Relaxed structures: Fm-3m NaCl(100) on Immm Rb2PtS2(001)

8 cells of NaCl(100) on 5 of Rb2PtS2(001), with [011] along [110]; the film is strained by +3.7% and +3.4% in the plane and −1.3% along its normal. The learned potential PET-MAD placed the film on the substrate, for up to three pairs of terminations. DFT then relaxed up to 6 Å on each side of the interface, with the rest of the substrate held and the rest of the film rigid, and the same atoms of each slab alone.

The interface (56 Cl, 56 Na, 25 Pt, 50 Rb and 50 S atoms), relaxed in r2SCAN+rVV10:
237
Lattice="3.6415 7.2623 0 -14.566 7.2623 0 0 0 56" pbc="T T F"
Rb -5.463 3.635 6.794
Rb -1.821 3.635 6.794
Rb 1.82 3.635 6.794
Rb -9.104 10.897 6.794
Rb -5.463 10.897 6.794
S -0.005 1.522 8.455
S -10.932 5.741 8.455
S -7.291 5.741 8.455
S -3.649 5.741 8.455
S -0.008 5.741 8.455
Pt -12.752 7.263 8.456
Pt -9.11 7.263 8.456
Pt -5.469 7.263 8.456
Pt -1.827 7.263 8.456
Pt 1.814 7.263 8.456
S -10.929 8.785 8.455
S -7.288 8.785 8.455
S -3.646 8.785 8.455
S -0.005 8.785 8.455
S -10.932 13.003 8.455
Rb -5.469 3.631 10.412
Rb -1.827 3.631 10.412
Rb 1.814 3.631 10.412
Rb -9.11 10.893 10.412
Rb -5.469 10.893 10.412
Rb 0.001 -0.001 11.49
Rb -10.923 7.261 11.49
Rb -7.282 7.261 11.49
Rb -3.64 7.261 11.49
Rb 0.001 7.261 11.49
S -1.821 2.104 13.39
Pt -7.283 3.631 13.39
Pt -3.641 3.631 13.39
Pt 0 3.631 13.39
S -9.104 5.158 13.39
S -5.462 5.158 13.39
S -1.821 5.158 13.39
S 1.821 5.158 13.39
S -12.745 9.367 13.39
S -9.104 9.367 13.39
S -5.462 9.367 13.39
S -1.821 9.367 13.39
Pt -10.924 10.893 13.39
Pt -7.283 10.893 13.39
S -9.104 12.42 13.39
Rb 0 0 15.267
Rb -10.925 7.262 15.267
Rb -7.283 7.262 15.267
Rb -3.641 7.262 15.267
Rb 0 7.262 15.267
Rb -5.462 3.631 16.408
Rb -1.821 3.631 16.408
Rb 1.821 3.631 16.408
Rb -9.104 10.893 16.408
Rb -5.462 10.893 16.408
S 0 1.527 18.286
S -10.924 5.736 18.286
S -7.283 5.736 18.286
S -3.641 5.736 18.286
S 0 5.736 18.286
Pt -12.745 7.262 18.286
Pt -9.104 7.262 18.286
Pt -5.462 7.262 18.286
Pt -1.821 7.262 18.286
Pt 1.821 7.262 18.286
S -10.924 8.789 18.286
S -7.283 8.789 18.286
S -3.641 8.789 18.286
S 0 8.789 18.286
S -10.924 12.998 18.286
Rb -5.462 3.631 20.163
Rb -1.821 3.631 20.163
Rb 1.821 3.631 20.163
Rb -9.104 10.893 20.163
Rb -5.462 10.893 20.163
Rb 0 0 21.304
Rb -10.925 7.262 21.304
Rb -7.283 7.262 21.304
Rb -3.641 7.262 21.304
Rb 0 7.262 21.304
S -1.821 2.104 23.182
Pt -7.283 3.631 23.182
Pt -3.641 3.631 23.182
Pt 0 3.631 23.182
S -9.104 5.158 23.182
S -5.462 5.158 23.182
S -1.821 5.158 23.182
S 1.821 5.158 23.182
S -12.745 9.367 23.182
S -9.104 9.367 23.182
S -5.462 9.367 23.182
S -1.821 9.367 23.182
Pt -10.924 10.893 23.182
Pt -7.283 10.893 23.182
S -9.104 12.42 23.182
Rb -10.925 7.254 25.101
Rb -7.282 7.26 25.108
Rb -3.639 7.264 25.107
Rb 0.001 7.258 25.125
Rb 3.642 7.26 25.125
Rb -5.456 3.626 26.183
Rb -1.817 3.622 26.181
Rb 1.822 3.638 26.181
Rb -9.104 10.893 26.181
Rb -5.459 10.891 26.152
S -10.938 5.743 28.142
S -7.264 5.741 28.117
S -3.64 5.741 28.085
Pt -9.102 7.246 28.132
Pt -5.456 7.265 28.141
S -10.92 8.77 28.069
S -7.292 8.771 28.12
S -3.622 8.769 28.15
S 0.006 8.773 28.146
S -0.004 1.516 28.151
S 0.011 5.733 28.156
Pt -1.812 7.249 28.155
Pt -12.748 7.262 28.155
Pt 1.824 7.256 28.154
S -10.925 13 28.157
Rb -5.458 10.893 29.588
Rb -1.822 3.674 29.742
Rb -12.739 10.828 29.743
Rb -5.412 3.615 29.768
Rb -9.146 10.878 29.754
Na -13.678 7.945 32.293
Na -4.543 7.89 32.287
Na -10.02 6.43 32.409
Na -0.873 6.378 32.387
Cl 0.005 3.529 32.536
Cl -3.64 5.149 32.498
Cl -10.907 9.17 32.504
Cl 1.833 7.143 32.645
Cl -1.867 9.041 32.601
Cl -9.039 12.545 32.615
Cl -7.276 7.132 32.654
Cl -5.458 10.773 32.69
Na -2.773 2.458 32.839
Na -6.445 4.51 32.885
Na -8.107 9.763 32.856
Na -11.769 11.836 32.869
Cl -0.904 6.24 35.306
Cl -10.001 6.276 35.325
Cl -4.548 8.025 35.318
Cl -13.645 8.066 35.301
Na 0.006 3.516 35.367
Na -3.604 5.35 35.36
Na -7.268 7.151 35.412
Na 1.835 7.155 35.408
Na -1.864 8.924 35.39
Na -10.952 8.958 35.362
Na -5.456 10.773 35.423
Na -9.051 12.643 35.396
Cl -2.731 2.609 35.454
Cl -6.354 4.417 35.481
Cl -8.199 9.882 35.467
Cl -11.823 11.695 35.469
Na -2.724 2.612 38.15
Cl 0.007 3.52 38.15
Na -6.365 4.427 38.15
Cl -3.634 5.335 38.15
Na -10.007 6.243 38.15
Na -0.903 6.243 38.15
Cl -7.276 7.151 38.15
Cl 1.828 7.151 38.15
Na -13.648 8.059 38.15
Na -4.545 8.059 38.15
Cl -10.917 8.966 38.15
Cl -1.813 8.966 38.15
Na -8.186 9.874 38.15
Cl -5.455 10.782 38.15
Na -11.827 11.69 38.15
Cl -9.096 12.597 38.15
Cl -2.724 2.612 40.891
Na 0.007 3.52 40.891
Cl -6.365 4.427 40.891
Na -3.634 5.335 40.891
Cl -10.007 6.243 40.891
Cl -0.903 6.243 40.891
Na -7.276 7.151 40.891
Na 1.828 7.151 40.891
Cl -13.648 8.059 40.891
Cl -4.545 8.059 40.891
Na -10.917 8.966 40.891
Na -1.813 8.966 40.891
Cl -8.186 9.874 40.891
Na -5.455 10.782 40.891
Cl -11.827 11.69 40.891
Na -9.096 12.597 40.891
Na -2.724 2.612 43.632
Cl 0.007 3.52 43.632
Na -6.365 4.427 43.632
Cl -3.634 5.335 43.632
Na -10.007 6.243 43.632
Na -0.903 6.243 43.632
Cl -7.276 7.151 43.632
Cl 1.828 7.151 43.632
Na -13.648 8.059 43.632
Na -4.545 8.059 43.632
Cl -10.917 8.966 43.632
Cl -1.813 8.966 43.632
Na -8.186 9.874 43.632
Cl -5.455 10.782 43.632
Na -11.827 11.69 43.632
Cl -9.096 12.597 43.632
Cl -2.725 2.612 46.364
Na 0.02 3.528 46.395
Cl -6.367 4.427 46.364
Na -3.622 5.343 46.395
Cl -10.008 6.243 46.364
Cl -0.904 6.243 46.364
Na -7.263 7.159 46.395
Na 1.84 7.159 46.395
Cl -13.65 8.059 46.364
Cl -4.546 8.058 46.364
Na -10.905 8.974 46.395
Na -1.801 8.974 46.395
Cl -8.187 9.874 46.364
Na -5.442 10.79 46.395
Cl -11.829 11.69 46.364
Na -9.084 12.606 46.395
Na -2.722 2.614 49.068
Na -6.363 4.43 49.068
Na -10.005 6.245 49.068
Na -0.901 6.245 49.068
Na -13.646 8.061 49.068
Na -4.542 8.061 49.068
Na -8.184 9.877 49.068
Na -11.825 11.692 49.068
Cl 0.008 3.519 49.168
Cl -3.633 5.335 49.168
Cl -7.275 7.151 49.168
Cl 1.829 7.151 49.168
Cl -10.916 8.966 49.168
Cl -1.813 8.966 49.168
Cl -5.454 10.782 49.168
Cl -9.096 12.597 49.168

The strained slab of Fm-3m NaCl(100) alone (56 Cl and 56 Na atoms), relaxed in r2SCAN+rVV10:
112
Lattice="3.6415 7.2623 0 -14.566 7.2623 0 0 0 30.24" pbc="T T F"
Cl 0.012 3.514 6.843
Cl -3.633 5.318 6.845
Cl -7.274 7.143 6.845
Cl 1.828 7.153 6.847
Cl -10.916 8.959 6.844
Cl -1.818 8.952 6.847
Cl -5.457 10.774 6.846
Cl -9.097 12.59 6.844
Na -2.72 2.59 6.945
Na -6.36 4.418 6.947
Na -10.003 6.23 6.946
Na -0.905 6.228 6.944
Na -13.643 8.054 6.943
Na -4.543 8.051 6.946
Na -8.185 9.869 6.939
Na -11.825 11.684 6.945
Cl -2.724 2.605 9.646
Na 0.011 3.511 9.61
Cl -6.368 4.416 9.646
Na -3.634 5.321 9.61
Cl -10.006 6.234 9.645
Cl -0.902 6.234 9.647
Na -7.274 7.144 9.611
Na 1.828 7.146 9.611
Cl -4.547 8.045 9.647
Cl -13.646 8.052 9.644
Na -10.917 8.959 9.609
Na -1.81 8.954 9.614
Cl -8.188 9.865 9.647
Na -5.453 10.772 9.61
Cl -11.827 11.684 9.645
Na -9.092 12.587 9.612
Na -2.723 2.603 12.38
Cl 0.008 3.511 12.38
Na -6.365 4.419 12.38
Cl -3.634 5.327 12.38
Na -10.006 6.234 12.38
Na -0.903 6.234 12.38
Cl -7.275 7.142 12.38
Cl 1.829 7.142 12.38
Na -13.648 8.05 12.38
Na -4.544 8.05 12.38
Cl -10.917 8.958 12.38
Cl -1.813 8.958 12.38
Na -8.185 9.866 12.38
Cl -5.454 10.773 12.38
Na -11.827 11.681 12.38
Cl -9.096 12.589 12.38
Cl -2.723 2.603 15.12
Na 0.008 3.511 15.12
Cl -6.365 4.419 15.12
Na -3.634 5.327 15.12
Cl -10.006 6.234 15.12
Cl -0.903 6.234 15.12
Na -7.275 7.142 15.12
Na 1.829 7.142 15.12
Cl -13.648 8.05 15.12
Cl -4.544 8.05 15.12
Na -10.917 8.958 15.12
Na -1.813 8.958 15.12
Cl -8.185 9.866 15.12
Na -5.454 10.773 15.12
Cl -11.827 11.681 15.12
Na -9.096 12.589 15.12
Na -2.723 2.603 17.861
Cl 0.008 3.511 17.861
Na -6.365 4.419 17.861
Cl -3.634 5.327 17.861
Na -10.006 6.234 17.861
Na -0.903 6.234 17.861
Cl -7.275 7.142 17.861
Cl 1.829 7.142 17.861
Na -13.648 8.05 17.861
Na -4.544 8.05 17.861
Cl -10.917 8.958 17.861
Cl -1.813 8.958 17.861
Na -8.185 9.866 17.861
Cl -5.454 10.773 17.861
Na -11.827 11.681 17.861
Cl -9.096 12.589 17.861
Cl -2.725 2.603 20.594
Na 0.02 3.519 20.624
Cl -6.366 4.419 20.594
Na -3.621 5.335 20.624
Cl -10.008 6.234 20.594
Cl -0.904 6.234 20.594
Na -7.263 7.15 20.624
Na 1.841 7.15 20.624
Cl -13.649 8.05 20.594
Cl -4.545 8.05 20.594
Na -10.904 8.966 20.624
Na -1.8 8.966 20.624
Cl -8.187 9.866 20.594
Na -5.442 10.781 20.624
Cl -11.828 11.681 20.594
Na -9.084 12.597 20.624
Na -2.721 2.606 23.297
Na -6.363 4.421 23.297
Na -10.004 6.237 23.297
Na -0.9 6.237 23.297
Na -13.646 8.053 23.297
Na -4.542 8.052 23.297
Na -8.183 9.868 23.297
Na -11.825 11.684 23.297
Cl 0.009 3.511 23.397
Cl -3.633 5.327 23.397
Cl -7.274 7.142 23.397
Cl 1.829 7.142 23.397
Cl -10.916 8.958 23.397
Cl -1.812 8.958 23.397
Cl -5.454 10.773 23.397
Cl -9.095 12.589 23.397
